KLuPo2 (P63/mmc)

The starting structure is a guess, made by putting other elements into a structure that a learned potential had relaxed, and scaling its cell.

How was it computed?
The geometry is from r2SCAN (our DFT code, 600 eV cutoff) under symmetry constraints. Single-point runs followed with the hybrid HSE06 (our DFT code). Values from PBEsol (our DFT code) follow a separate relaxation.

Computing times, on virtual CPUs of a shared AMD EPYC server
Method | k-points | One run
r2SCAN (our DFT code) | 6×6×2 | 50 s on 1 CPU
PBEsol (our DFT code) | 6×6×2 | 35 s on 1 CPU
MS2 (VASP) | 6×6×2 | not given
HSE06 (our DFT code) | 4×4×1 | 58 s on 2 CPUs
r2SCANh (VASP) | 4×4×1 | not given
One run is the wall time to compute the 8-atom cell from scratch, at fixed geometry with those k-points, plus any analysis of its bands, orbitals and charges, which differs between methods.

Spin-orbit coupling splits the 6p bands of Po by 2 eV or more, so the gaps, masses and densities of states of a method without it are rough.

What does the calculation predict?
Method | Band gap (eV) | Formation energy (eV/atom) | Volume per atom (Å³) | Mean static permittivity
r2SCAN | 1.53 | −1.296 | 37.19 | 13.2
HSE06 | 1.83 | n/a | n/a | n/a
PBEsol | 0.98 | −1.031 | 35.85 | 15.5

In r2SCAN the gap is indirect; the valence edge is mainly Po p; the conduction edge is mainly Lu d. LDA+SOC in the program VASP disagrees on the band gap, giving 0.23 eV.

What is known of its stability?
At 0 K, r2SCAN finds no imaginary vibration at the zone centre.

Where are the atoms?
The crystal is hexagonal (P63/mmc). Its primitive cell in JSON:
{"lattice_angstrom": [[4.5154, 0.0, 0.0], [-2.2577, 3.9105, 0.0], [0.0, 0.0, 16.8516]], "species": ["K", "K", "Lu", "Lu", "Po", "Po", "Po", "Po"], "fractional": [[0.3333, 0.6667, 0.25], [0.6667, 0.3333, 0.75], [0.0, 0.0, 0.0], [0.0, 0.0, 0.5], [0.3333, 0.6667, 0.6034], [0.6667, 0.3333, 0.3966], [0.6667, 0.3333, 0.1034], [0.3333, 0.6667, 0.8966]]}